Relaxed structures: amorphous Sr37Al33Si30 oxide

A learned potential made each cell by melting and quenching, and DFT then relaxed it at 0 K.

A cell of the glass, with its volume free (Al14O60Si12Sr15), relaxed in r2SCAN+rVV10:
101
Lattice="11.3468 0 0 0 11.3468 0 0 0 11.3468" pbc="T T T"
Si 2.76 1.893 0.121
O 8.457 6.741 0.142
O 1.238 1.334 0.206
O 6.042 1.148 0.31
O 0.829 4.597 0.284
Sr 2.96 9.53 0.492
O 6.152 5.479 0.567
Si 0.554 6.16 0.616
Sr 10.08 2.862 0.699
O 6.789 9.778 0.68
O 10.442 0.085 1.003
O 1.871 6.996 1.115
O 9.435 8.909 1.415
Si 0.551 0.586 1.545
O 3.418 2.128 1.586
Al 9.323 7.214 1.613
Al 6.372 11.253 1.588
Sr 6.586 3.246 1.663
O 10.76 6.267 1.714
Sr 6.145 7.614 1.923
Al 9.301 10.561 2.011
O 1.506 10.733 2.013
O 7.943 0.291 2.174
O 4.725 10.842 2.178
O 3.771 8.045 2.443
O 0.245 1.785 2.589
O 8.879 3.828 2.599
Si 2.434 7.159 2.691
Al 4.125 1.029 2.814
O 8.343 6.625 2.922
O 2.807 5.642 3.165
O 5.715 1.657 3.309
Si 8.472 5.074 3.522
O 1.385 7.836 3.708
Sr 1.874 3.157 3.767
O 9.646 10.289 3.753
O 6.865 4.862 3.86
O 7.027 9.3 3.85
O 3.059 1.055 4.184
Sr 0.826 10.165 4.324
Sr 4.55 9.289 4.416
Si 8.205 10.216 4.533
Al 3.504 5.558 4.78
Al 6.316 1.272 4.917
O 4.342 4.044 4.862
O 9.363 5.244 4.869
O 7.82 0.362 5.084
Sr 9.576 2.647 5.25
Al 6.022 4.164 5.248
O 4.563 6.904 5.249
Sr 7.647 7.16 5.392
Sr 0.098 6.749 5.541
O 0.56 2.691 5.686
O 2.824 10.129 5.746
O 5.202 0.235 5.815
Al 3.428 0.433 5.795
O 6.831 2.709 5.779
O 2.087 5.382 5.801
O 8.443 9.39 5.933
O 11.26 9.115 6.454
O 6.366 5.28 6.582
Al 5.137 6.517 6.88
O 2.608 1.137 7.146
Al 1.35 2.313 7.165
Al 9.69 9.219 7.154
O 6.163 7.851 7.382
Al 2.272 5.371 7.533
Sr 6.842 10.888 7.645
O 9.345 3.255 7.682
O 3.912 5.885 7.917
O 1.035 6.718 7.886
O 9.036 7.707 7.884
Sr 1.842 9.917 7.915
O 0.018 1.523 8.135
O 1.725 3.784 8.211
O 9.302 10.589 8.214
Sr 7.075 3.594 8.314
Al 7.425 7.487 8.551
Si 10.273 2.628 8.795
O 5.859 1.609 8.995
Al 10.521 0.175 9.075
O 6.986 6.002 9.44
Si 1.356 7.055 9.437
O 7.335 8.865 9.634
O 11.147 3.632 9.742
O 2.393 8.221 9.692
O 0.22 10.311 9.655
O 9.606 1.541 9.822
O 2.07 5.592 9.783
O 5.438 10.566 9.846
Si 1.383 4.082 9.995
Si 5.286 0.83 10.254
Sr 4.366 6.103 10.318
Sr 9.759 8.884 10.367
O 3.662 0.83 10.608
O 2.679 3.234 10.56
O 0.121 6.991 10.552
Si 6.147 9.307 10.635
O 8.091 4.036 10.881
Si 7.496 5.528 10.965
O 5.062 8.202 11.016

A cell of the glass, with its volume free (Al12O57Si12Sr15), relaxed in r2SCAN+rVV10:
96
Lattice="11.1529 0 0 0 11.1529 0 0 0 11.1529" pbc="T T T"
O 2.011 2.259 0.04
Sr 7.637 10.661 0.147
O 1.532 4.871 0.83
Si 3.706 10.322 0.758
O 2.939 8.97 1.009
O 5.302 10.119 1.233
O 10.289 10.444 1.207
O 8.884 7.342 1.284
Si 10.127 0.881 1.401
O 9.409 3.731 1.43
Al 1.93 1.628 1.631
O 3.214 0.436 1.66
O 4.049 4.986 1.653
O 0.535 7.822 1.868
O 8.637 1.178 2.048
Si 2.556 4.683 2.099
O 0.236 1.544 2.185
Sr 6.134 5.939 2.212
O 7.35 9.13 2.26
Sr 5.519 1.312 2.36
Al 11.009 9.32 2.418
O 2.61 3.038 2.593
Al 8.458 2.821 2.708
Sr 10.661 5.81 2.732
Si 8.472 8.052 2.736
Si 5.771 9.372 2.67
O 6.826 3.434 2.91
O 5.048 8.001 2.986
O 1.915 5.458 3.345
Sr 2.629 8.02 3.278
O 1.013 10.136 3.402
O 9.681 8.804 3.451
O 7.993 6.843 3.662
O 5.71 10.534 3.76
O 2.378 1.051 4.307
Al 3.146 2.583 4.253
O 8.93 2.656 4.367
O 4.834 2.443 4.539
Al 6.105 3.654 4.535
O 5.503 5.259 4.602
Sr 0.114 2.481 4.831
Si 1.609 10.812 4.762
O 11.104 5.15 5.088
Al 1.711 5.276 5.341
O 2.673 9.705 5.284
O 2.353 3.583 5.414
O 2.973 6.591 5.375
O 0.492 0.181 5.807
Al 4.625 6.206 5.761
Sr 7.911 7.582 6.047
Sr 5.031 10.006 5.992
Al 8.477 2.345 6.059
O 6.973 3.438 6.123
O 5.525 7.52 6.412
O 8.028 0.703 6.498
O 9.93 2.728 6.949
Sr 1.978 8.199 7.077
O 1.572 5.5 7.214
O 4.525 5.023 7.261
O 7.04 9.513 7.334
Sr 3.467 2.527 7.401
Al 6.155 4.231 7.52
Sr 10.377 5.058 7.526
O 9.88 7.58 7.595
Si 7.93 10.785 7.705
Sr 11.145 0.739 8.103
O 3.745 9.479 8.055
O 9.4 10.173 8.199
O 4.88 0.625 8.263
O 2.325 0.678 8.329
O 7.342 5.288 8.261
Al 2.95 5.45 8.278
Si 10.222 8.786 8.602
O 5.706 3.036 8.676
O 0.6 9.247 8.72
Si 3.562 10.903 8.756
Sr 5.415 7.858 8.886
O 7.49 0.454 9.049
O 3.146 6.918 9.121
Al 6.068 1.435 9.319
O 2.652 4.057 9.316
Si 7.613 5.034 9.877
O 8.308 3.556 10.122
O 10.896 3.873 10.164
O 8.841 6.063 10.206
O 9.906 8.389 10.193
O 3.721 10.704 10.355
O 7.293 8.329 10.488
Al 1.447 3.755 10.589
O 6.336 5.308 10.787
Si 8.646 7.561 10.82
Sr 1.45 7.829 10.764
Sr 4.606 3.616 10.878
Si 9.648 3.243 11.005
O 5.909 1.518 11.053
O 9.937 1.603 11.053

A cell of the glass, with its volume free (Al14O60Si12Sr15), relaxed in r2SCAN+rVV10:
101
Lattice="11.2403 0 0 0 11.2403 0 0 0 11.2403" pbc="T T T"
Sr 0.863 11.06 0.092
Al 9.597 1.732 0.343
O 2.144 7.541 0.258
O 5.79 6.99 0.435
O 11.154 8.894 0.4
O 7.936 2.17 0.579
O 10.07 3.471 0.681
Al 2.567 5.912 0.659
Si 4.726 3.711 0.771
Si 2.52 2.042 1.035
O 1.306 4.8 0.973
Al 8.279 3.89 1.053
O 3.191 0.555 1.216
Si 1.043 8.238 1.331
Sr 6.369 0.412 1.358
O 10.117 0.453 1.376
O 3.514 3.173 1.706
Al 0.206 3.68 1.712
O 1.13 2.181 1.846
O 5.606 4.687 1.764
Si 5.247 6.318 1.801
O 3.642 6.217 2.019
O 1.831 9.569 2.048
O 4.657 9.483 2.253
Al 3.245 10.536 2.43
O 8.208 4.641 2.575
O 0.535 7.333 2.559
Al 9.554 0.285 3.032
O 5.872 7.201 3.014
O 8.012 10.641 2.988
O 5.525 1.571 3.285
O 11.116 4.087 3.389
Si 5.041 8.532 3.51
Sr 2.432 4.501 3.59
O 9.466 1.952 3.663
Sr 9.612 6.18 3.705
Sr 6.364 3.905 4.032
O 3.401 11.222 4.043
O 3.688 8.03 4.32
Si 4.378 1.305 4.384
Si 10.504 2.924 4.416
O 10.413 10.72 4.371
Sr 1.032 8.982 4.469
Al 7.576 9.894 4.49
O 5.915 9.316 4.62
O 3.571 2.67 4.677
O 4.641 5.487 4.985
O 8.4 8.416 5.033
O 0.508 2.154 5.08
O 2.189 6.075 5.442
Si 3.681 6.707 5.415
O 10.812 7.407 5.531
O 9.764 3.807 5.59
O 7.653 5.306 5.604
O 7.913 11.176 5.739
O 5.142 0.879 5.804
Al 9.709 11.05 5.936
Si 9.555 8.166 6.175
O 7.382 2.765 6.294
Al 6.759 1.122 6.442
Si 8.353 4.09 6.368
Sr 4.193 9.868 6.484
Sr 3.223 3.822 6.726
Al 0.637 1.837 6.791
O 4.074 7.412 6.804
O 9.954 9.581 6.854
Sr 6.495 7.107 6.97
O 1.697 9.252 6.996
O 10.262 1.007 7.138
O 1.825 0.619 7.316
O 8.953 7.238 7.343
Sr 1.23 6.859 7.504
O 1.099 3.277 7.581
O 8.589 4.442 7.965
O 6.466 0.87 8.145
O 6.009 9.263 8.093
Si 1.599 10.433 8.096
Al 9.157 6.005 8.584
O 4.689 3.587 8.678
Al 10.001 0.317 8.777
O 2.781 5.483 8.834
O 0.195 10.492 8.987
Al 6.802 10.564 8.975
O 10.777 6.119 9.127
O 5.463 6.043 9.231
O 2.818 10.283 9.18
O 8.57 10.65 9.209
Si 4.213 4.987 9.323
Sr 7.134 2.865 9.39
Sr 4.117 1.161 9.478
O 8.06 6.925 9.646
Sr 0.543 3.912 9.724
Sr 9.836 8.569 9.75
O 10.239 1.573 9.969
Sr 4.482 8.686 10.072
O 5.796 10.692 10.424
Al 6.774 6.163 10.459
O 2.243 2.187 10.702
O 7.468 4.674 10.957
O 3.925 4.846 11.014
O 5.355 2.531 11.197

A cell of the glass, with its volume free (Al14O60Si12Sr15), relaxed in r2SCAN+rVV10:
101
Lattice="11.5939 0 0 0 11.5939 0 0 0 11.5939" pbc="T T T"
O 6.952 9.909 0.126
O 3.062 9.342 0.441
O 8.87 7.428 0.502
O 4.283 5.778 0.646
Sr 5.104 8.089 0.599
O 6.851 5.602 0.671
Si 8.456 5.897 0.714
O 5.297 3.312 0.83
Si 1.547 8.92 0.796
Si 5.472 4.904 1.245
O 8.827 2.873 1.258
O 1.323 7.402 1.265
Sr 6.811 1.378 1.875
O 1.126 9.938 2.041
O 9.068 5.341 2.151
Sr 8.129 9.352 2.168
Si 9.139 3.765 2.573
O 5.522 4.786 2.854
O 6.407 7.736 2.954
O 10.301 10.36 3.051
O 7.925 0.011 3.219
O 4.955 0.893 3.311
Sr 3.761 2.999 3.309
O 10.555 3.571 3.436
Si 0.199 9.837 3.351
O 7.925 3.382 3.58
Sr 1.967 6.78 3.604
O 1.553 1.528 3.809
O 0.038 8.352 3.946
Al 9.355 11.388 4.111
Al 6.624 4.458 4.152
O 8.684 8.024 4.207
Al 0.016 2.251 4.272
Si 7.173 7.393 4.325
O 2.671 4.705 4.417
O 10.32 1.179 4.564
O 0.849 10.673 4.59
Si 4.85 0.024 4.651
O 5.402 10.11 4.696
O 7.375 5.844 4.831
O 10.816 6.077 4.806
Al 10.273 7.687 4.842
Si 1.779 0.377 4.99
Al 10.695 4.46 5.115
O 3.283 11.468 5.065
O 5.821 3.373 5.185
O 3.348 7.852 5.234
O 0.525 3.48 5.477
Al 4.8 8.689 5.54
Sr 7.997 1.84 5.574
O 6.444 7.979 5.695
O 8.831 10.993 5.737
O 5.609 0.773 5.931
Al 2.268 3.96 5.9
O 9.527 3.775 6.228
O 3.4 2.637 6.32
O 1.164 0.86 6.38
Al 5.115 2.429 6.443
O 10.175 8.327 6.505
Sr 10.928 10.992 6.793
Sr 6.951 10.361 6.895
O 4.638 9.142 7.295
O 2.208 4.699 7.494
O 0.27 6.523 7.459
Sr 7.682 6.525 7.485
Sr 2.541 7.654 7.467
O 9.55 1.607 7.765
O 6.297 2.56 7.773
Si 9.786 3.236 7.762
Si 10.941 7.796 7.845
O 11.212 3.717 8.333
O 0.413 8.994 8.291
Sr 1.977 1.973 8.365
Al 0.74 5.09 8.366
O 8.501 3.976 8.505
O 6.097 5.086 8.663
O 6.781 8.462 8.711
Si 6.881 3.706 8.757
Si 5.176 8.791 8.816
O 9.882 7.384 8.982
Al 9.248 0.659 9.309
O 10.34 10.856 9.336
O 7.698 11.384 9.324
O 4.241 7.636 9.434
O 1.556 11.447 9.479
Al 0.375 10.209 9.66
O 5.063 10.208 9.675
Sr 3.7 5.215 9.876
O 1.291 5.527 9.925
O 3.866 2.609 9.975
Sr 8.692 9.05 10.201
O 6.951 3.121 10.33
O 9.505 1.905 10.436
Al 6.424 11.029 10.491
Al 5.324 2.456 10.867
Sr 3.315 11.448 10.985
Al 8.715 3.241 11.099
O 0.495 9.209 11.122
O 9.158 4.953 11.162
Sr 11.305 6.622 11.219
O 5.664 0.801 11.287

A cell of the glass, with its volume free (Al14O62Si13Sr15), relaxed in r2SCAN+rVV10:
104
Lattice="11.4932 0 0 0 11.4932 0 0 0 11.4932" pbc="T T T"
Si 11.27 11.16 0.016
Al 8.507 0.973 0.06
Al 1.595 4.914 0.11
Al 1.595 1.872 0.234
O 0.042 5.722 0.176
Sr 4.778 10.935 0.164
Sr 7.901 8.576 0.255
O 3.359 1.579 0.445
O 10.143 0.731 0.531
O 7.953 2.481 0.693
O 5.072 8.723 0.847
Si 10.208 6.166 0.973
O 5.332 3.263 1.154
O 0.429 10.222 1.172
Sr 7.084 5.296 1.399
O 10.525 7.676 1.545
O 2.468 4.693 1.571
Si 4.247 2.185 1.686
O 0.852 1.996 1.79
O 5.4 0.989 2.011
Al 6.837 2.136 1.992
Si 4.562 7.898 2.118
Al 10.843 9.274 2.136
O 9.757 5.167 2.166
O 4.975 6.286 2.163
O 9.267 10.065 2.235
Sr 10.057 2.778 2.352
O 7.663 7.487 2.436
O 2.951 7.604 2.412
Al 3.3 5.789 2.56
O 7.988 0.891 2.77
O 3.412 2.239 3.076
O 7.157 3.514 3.063
Al 1.655 2.255 3.294
Si 8.533 10.987 3.343
O 5.115 8.672 3.479
Al 6.855 8.34 3.674
O 11.336 9.056 3.797
O 0.904 3.637 4.043
Sr 9.834 6.756 3.951
O 7.32 10.077 3.99
Sr 5.106 11.302 4.141
O 0.679 6.28 4.191
O 3.096 5.314 4.28
O 1.102 1.083 4.474
Si 7.564 3.391 4.621
Sr 2.043 8.284 4.608
O 9.605 11.27 4.593
O 9.138 3.119 4.728
Si 1.492 4.996 4.657
O 6.563 2.16 5.119
Al 10.653 9.95 5.096
O 7.221 7.589 5.19
O 7.099 4.722 5.431
O 3.214 10.58 5.405
Al 1.849 0.085 5.6
Sr 10.358 1.694 6.062
O 9.632 8.924 6.063
O 0.564 10.359 6.087
Al 7.414 6.233 6.223
O 1.548 4.81 6.313
Sr 4.46 4.621 6.43
O 5.858 0.061 6.455
O 0.183 7.419 6.569
Sr 7.275 9.612 6.621
Si 6.303 1.602 6.653
O 9.109 6.483 6.802
Si 10.163 7.726 7.039
O 1.59 0.706 7.313
O 7.821 1.656 7.328
O 5.217 2.524 7.373
Al 1.066 6.136 7.387
O 6.202 6.229 7.467
Si 0.732 10.834 7.75
Sr 4.006 10.568 7.871
O 2.575 6.796 8.03
O 5.484 8.727 8.046
O 10.674 11.164 8.055
O 9.984 2.841 8.254
Si 8.474 2.453 8.648
Sr 0.919 3.272 8.573
O 10.13 8.286 8.566
O 1.565 9.803 8.608
O 0.072 5.609 8.679
Si 5.955 7.323 8.713
O 3.499 4.416 8.753
O 8.079 10.215 8.786
Al 9.768 9.986 8.998
O 7.546 3.652 9.152
Sr 9.074 5.578 9.217
Si 3.317 5.954 9.242
O 5.475 0.306 9.504
O 4.749 6.628 9.585
O 7.273 7.39 9.611
Al 7.143 11.369 9.656
O 8.369 1.225 9.764
Sr 5.239 2.955 9.799
Sr 0.677 7.818 10.105
O 2.416 6.099 10.577
O 10.475 10.035 10.584
O 0.951 0.525 10.782
O 1.42 3.349 10.834
O 7.357 11.098 11.413
O 8.956 6.302 11.46

A cell of the glass, with its volume free (Al12O57Si12Sr15), relaxed in r2SCAN+rVV10:
96
Lattice="11.221 0 0 0 11.221 0 0 0 11.221" pbc="T T T"
Al 10.617 9.795 0.029
Sr 3.726 1.889 0.335
Si 8.449 10.935 0.37
O 4.563 9.224 0.764
O 0.916 10.112 0.798
O 8.041 1.057 1.096
O 9.667 4.585 1.071
O 10.944 7.002 1.079
O 9.208 9.703 1.18
O 2.096 4.875 1.286
Si 3.682 4.756 1.418
Sr 2.295 7.507 1.468
O 1.609 1.343 1.798
O 8.404 6.789 1.845
Si 9.857 6.037 1.875
O 4.366 6.131 1.92
O 5.267 0.467 1.958
Si 1.432 10.985 2.093
O 4.178 3.444 2.224
Al 4.526 10.095 2.262
Al 6.893 1.004 2.395
Sr 0.07 3.304 2.44
Sr 6.536 5.109 2.387
O 2.857 10.418 2.615
O 6.902 2.653 2.983
O 10.443 5.617 3.283
Sr 8.661 8.663 3.388
O 0.423 10.664 3.36
O 7.526 10.989 3.542
O 1.248 8.06 3.696
O 5.168 9.314 3.709
Sr 3.327 1.952 3.845
O 9.405 2.432 3.972
Si 7.918 2.935 4.227
Si 0.607 9.365 4.387
O 1.314 3.561 4.518
O 7.754 4.537 4.489
Al 6.218 10.432 4.512
O 5.124 0.481 5.021
Sr 0.756 5.991 4.96
O 10.333 9.218 5.019
O 7.554 7.11 5.402
O 7.254 2.026 5.486
O 4.792 3.037 5.601
Sr 9.642 0.773 5.689
O 1.62 1.264 5.685
O 1.605 9.72 5.657
Al 8.39 5.545 5.793
Si 5.678 1.75 5.909
Si 1.094 2.793 5.921
Sr 3.883 9.189 5.999
O 6.753 9.628 5.996
O 9.953 6.132 6.17
O 10.867 2.749 6.619
Si 7.065 8.103 6.582
Al 1.515 11.102 6.776
O 2.106 3.581 6.966
O 5.579 7.488 7.001
Sr 5.225 4.816 7.073
O 7.806 4.547 7.185
Sr 10.534 8.453 7.396
O 5.55 1.229 7.451
O 11.186 10.967 7.526
O 1.031 6.555 7.559
O 3.077 11.013 7.574
O 8.048 8.351 7.84
O 8.379 1.55 7.884
Sr 10.495 4.773 7.991
Al 7.776 3.141 8.32
O 3.294 7.64 8.332
Al 4.105 0.903 8.444
Sr 7.222 10.822 8.37
Si 2.295 3.581 8.601
O 3.005 5.085 8.731
Si 2.162 6.533 8.698
Al 4.978 7.569 8.679
Sr 10.58 1.577 9.012
O 3.333 2.393 9.001
O 6.172 3.575 9.106
O 0.918 3.459 9.374
O 5.612 6.129 9.398
O 5.673 8.941 9.369
O 8.992 3.446 9.569
O 4.752 0.269 9.951
O 9.647 6.055 9.981
O 10.497 8.577 10.028
Si 5.826 4.727 10.209
O 1.486 6.806 10.152
Sr 7.814 7.727 10.451
O 9.676 11.163 10.519
Al 11.016 6.993 10.562
Al 5.355 10.032 10.69
Al 8.872 4.658 10.762
O 7.155 10.252 10.874
O 4.547 4.352 11.141
O 7.16 5.031 11.117
